Relaxed structures: Im-3m Ta(100) on I41md NbP(001)

1 cell of Ta(100) on 1 of NbP(001), with [010] along [010]; the film is strained by +1.2% and +1.2% in the plane and −1.6% along its normal. The learned potential PET-MAD placed the film on the substrate, for up to three pairs of terminations. DFT then relaxed up to 6 Å on each side of the interface, with the rest of the substrate held and the rest of the film rigid, and the same atoms of each slab alone.

The strained slab of Im-3m Ta(100) alone (Ta7), relaxed in r2SCAN+rVV10:
7
Lattice="3.3343 0 0 0 3.3343 0 0 0 23.04" pbc="T T F"
Ta 1.659 1.686 6.781
Ta 3.326 0.019 8.205
Ta 1.66 1.686 9.838
Ta 3.328 0.019 11.518
Ta 1.66 1.685 13.165
Ta 3.324 0.016 14.819
Ta 1.655 1.684 16.225
